Relaxed structures from a DFT study of CH3NHCH adsorbed on Rh(111)

They can include metastable forms and reference structures, such as a clean host or a free molecule. Learned potentials proposed many of the starting structures, and made any amorphous part.

A slab (C2H5NRh64), relaxed in rev-vdW-DF2 with the first 32 atoms held:
72
Lattice="10.7803 0 0 -5.3901 9.336 0 0 0 25" pbc="T T F"
Rh 0 1.556 6
Rh 2.695 1.556 6
Rh 5.39 1.556 6
Rh 8.085 1.556 6
Rh -1.347 3.89 6
Rh 1.347 3.89 6
Rh 4.043 3.89 6
Rh 6.738 3.89 6
Rh -2.695 6.224 6
Rh 0 6.224 6
Rh 2.695 6.224 6
Rh 5.39 6.224 6
Rh -4.043 8.558 6
Rh -1.348 8.558 6
Rh 1.348 8.558 6
Rh 4.043 8.558 6
Rh 1.347 0.778 8.2
Rh 4.043 0.778 8.2
Rh 6.738 0.778 8.2
Rh 9.433 0.778 8.2
Rh 0 3.112 8.2
Rh 2.695 3.112 8.2
Rh 5.39 3.112 8.2
Rh 8.085 3.112 8.2
Rh -1.347 5.446 8.2
Rh 1.347 5.446 8.2
Rh 4.043 5.446 8.2
Rh 6.738 5.446 8.2
Rh -2.695 7.78 8.2
Rh 0 7.78 8.2
Rh 2.695 7.78 8.2
Rh 5.39 7.78 8.2
Rh 2.698 0.003 10.368
Rh 8.071 0.002 10.366
Rh 10.774 0 10.375
Rh 1.348 2.33 10.36
Rh 4.048 2.325 10.383
Rh 6.722 2.324 10.385
Rh 9.422 2.33 10.362
Rh -0.005 4.674 10.362
Rh 2.691 4.67 10.37
Rh 5.384 4.669 10.364
Rh 8.078 4.67 10.365
Rh -4.045 7.006 10.367
Rh -1.346 7.008 10.37
Rh 1.338 7.011 10.368
Rh 4.033 7.006 10.365
Rh -0.007 9.329 10.366
Rh -0.007 1.556 12.532
Rh 2.662 1.57 12.524
Rh 8.101 1.569 12.521
Rh -1.354 3.888 12.53
Rh 1.335 3.889 12.53
Rh 4.028 3.913 12.531
Rh 6.738 3.91 12.529
Rh -2.708 6.226 12.536
Rh -0.006 6.191 12.52
Rh 2.688 6.225 12.537
Rh 5.381 6.233 12.531
Rh -4.036 8.557 12.537
Rh 4.018 8.559 12.537
Rh 5.387 1.601 12.598
Rh -1.354 8.546 12.641
Rh 1.335 8.551 12.648
C -0.022 8.832 14.14
N 5.338 0.89 14.589
H 4.406 1.132 14.952
H 0.013 8.101 14.97
H 7.367 1.089 15.121
C 6.379 1.292 15.56
H 6.285 2.367 15.761
H 6.267 0.716 16.494

A slab (C2H5NRh64), relaxed in rev-vdW-DF2 with the first 32 atoms held:
72
Lattice="10.7803 0 0 -5.3901 9.336 0 0 0 25" pbc="T T F"
Rh 0 1.556 6
Rh 2.695 1.556 6
Rh 5.39 1.556 6
Rh 8.085 1.556 6
Rh -1.347 3.89 6
Rh 1.347 3.89 6
Rh 4.043 3.89 6
Rh 6.738 3.89 6
Rh -2.695 6.224 6
Rh 0 6.224 6
Rh 2.695 6.224 6
Rh 5.39 6.224 6
Rh -4.043 8.558 6
Rh -1.348 8.558 6
Rh 1.348 8.558 6
Rh 4.043 8.558 6
Rh 1.347 0.778 8.2
Rh 4.043 0.778 8.2
Rh 6.738 0.778 8.2
Rh 9.433 0.778 8.2
Rh 0 3.112 8.2
Rh 2.695 3.112 8.2
Rh 5.39 3.112 8.2
Rh 8.085 3.112 8.2
Rh -1.347 5.446 8.2
Rh 1.347 5.446 8.2
Rh 4.043 5.446 8.2
Rh 6.738 5.446 8.2
Rh -2.695 7.78 8.2
Rh 0 7.78 8.2
Rh 2.695 7.78 8.2
Rh 5.39 7.78 8.2
Rh -0.003 0.006 10.368
Rh 2.694 0.011 10.367
Rh 5.383 0.013 10.365
Rh 8.075 0.006 10.367
Rh 1.349 2.338 10.37
Rh 4.036 2.326 10.382
Rh 6.724 2.336 10.371
Rh 9.426 2.335 10.374
Rh -0.006 4.665 10.364
Rh 2.692 4.668 10.363
Rh 5.385 4.668 10.364
Rh 8.08 4.665 10.364
Rh -4.046 7.008 10.364
Rh -1.353 7.006 10.356
Rh 1.338 7.009 10.366
Rh 4.036 7.009 10.364
Rh 0.006 1.556 12.536
Rh 8.061 1.558 12.537
Rh -1.356 3.888 12.534
Rh 1.332 3.905 12.53
Rh 4.03 3.947 12.514
Rh 6.735 3.902 12.529
Rh -2.704 6.22 12.531
Rh -0.009 6.221 12.53
Rh 2.683 6.242 12.528
Rh 5.387 6.242 12.53
Rh -1.355 8.513 12.5
Rh -4.055 8.562 12.534
Rh 1.338 8.561 12.537
Rh 4.033 8.567 12.532
Rh 2.685 1.56 12.655
Rh 5.376 1.56 12.655
C 4.053 1.784 14.239
H 4.021 2.803 14.678
H -1.332 9.221 14.985
N 4.031 0.877 15.245
C 3.795 1.192 16.642
H 3.977 2.262 16.805
H 2.757 0.961 16.932
H 4.478 0.614 17.28

A slab (C2H5NRh64), relaxed in rev-vdW-DF2 with the first 32 atoms held:
72
Lattice="10.7803 0 0 -5.3901 9.336 0 0 0 25" pbc="T T F"
Rh 0 1.556 6
Rh 2.695 1.556 6
Rh 5.39 1.556 6
Rh 8.085 1.556 6
Rh -1.347 3.89 6
Rh 1.347 3.89 6
Rh 4.043 3.89 6
Rh 6.738 3.89 6
Rh -2.695 6.224 6
Rh 0 6.224 6
Rh 2.695 6.224 6
Rh 5.39 6.224 6
Rh -4.043 8.558 6
Rh -1.348 8.558 6
Rh 1.348 8.558 6
Rh 4.043 8.558 6
Rh 1.347 0.778 8.2
Rh 4.043 0.778 8.2
Rh 6.738 0.778 8.2
Rh 9.433 0.778 8.2
Rh 0 3.112 8.2
Rh 2.695 3.112 8.2
Rh 5.39 3.112 8.2
Rh 8.085 3.112 8.2
Rh -1.347 5.446 8.2
Rh 1.347 5.446 8.2
Rh 4.043 5.446 8.2
Rh 6.738 5.446 8.2
Rh -2.695 7.78 8.2
Rh 0 7.78 8.2
Rh 2.695 7.78 8.2
Rh 5.39 7.78 8.2
Rh 2.696 0.003 10.367
Rh 10.77 0.004 10.364
Rh 1.342 2.337 10.366
Rh 4.041 2.332 10.368
Rh 6.734 2.331 10.366
Rh 9.423 2.332 10.37
Rh -0.003 4.677 10.37
Rh 2.687 4.674 10.364
Rh 5.384 4.671 10.366
Rh 8.079 4.671 10.366
Rh -1.347 7.007 10.366
Rh 1.343 7.016 10.38
Rh 4.032 7.008 10.363
Rh 6.732 7.006 10.366
Rh 0.004 9.333 10.382
Rh 2.68 9.333 10.38
Rh -0.006 1.561 12.533
Rh 2.683 1.563 12.534
Rh 5.375 1.576 12.53
Rh 8.079 1.571 12.535
Rh -1.356 3.895 12.534
Rh 1.34 3.893 12.533
Rh 4.033 3.896 12.533
Rh 6.728 3.898 12.532
Rh -2.707 6.228 12.532
Rh -0.016 6.221 12.534
Rh 2.695 6.213 12.524
Rh 5.382 6.229 12.535
Rh -4.053 8.563 12.533
Rh -1.373 8.561 12.529
Rh 4.052 8.563 12.524
Rh 1.339 8.562 12.709
C 1.351 8.534 14.636
H 3.069 7.56 14.98
H 0.519 8.993 15.194
N 2.263 8.014 15.433
C 2.23 8.011 16.889
H 1.316 8.514 17.228
H 2.237 6.978 17.265
H 3.106 8.542 17.288
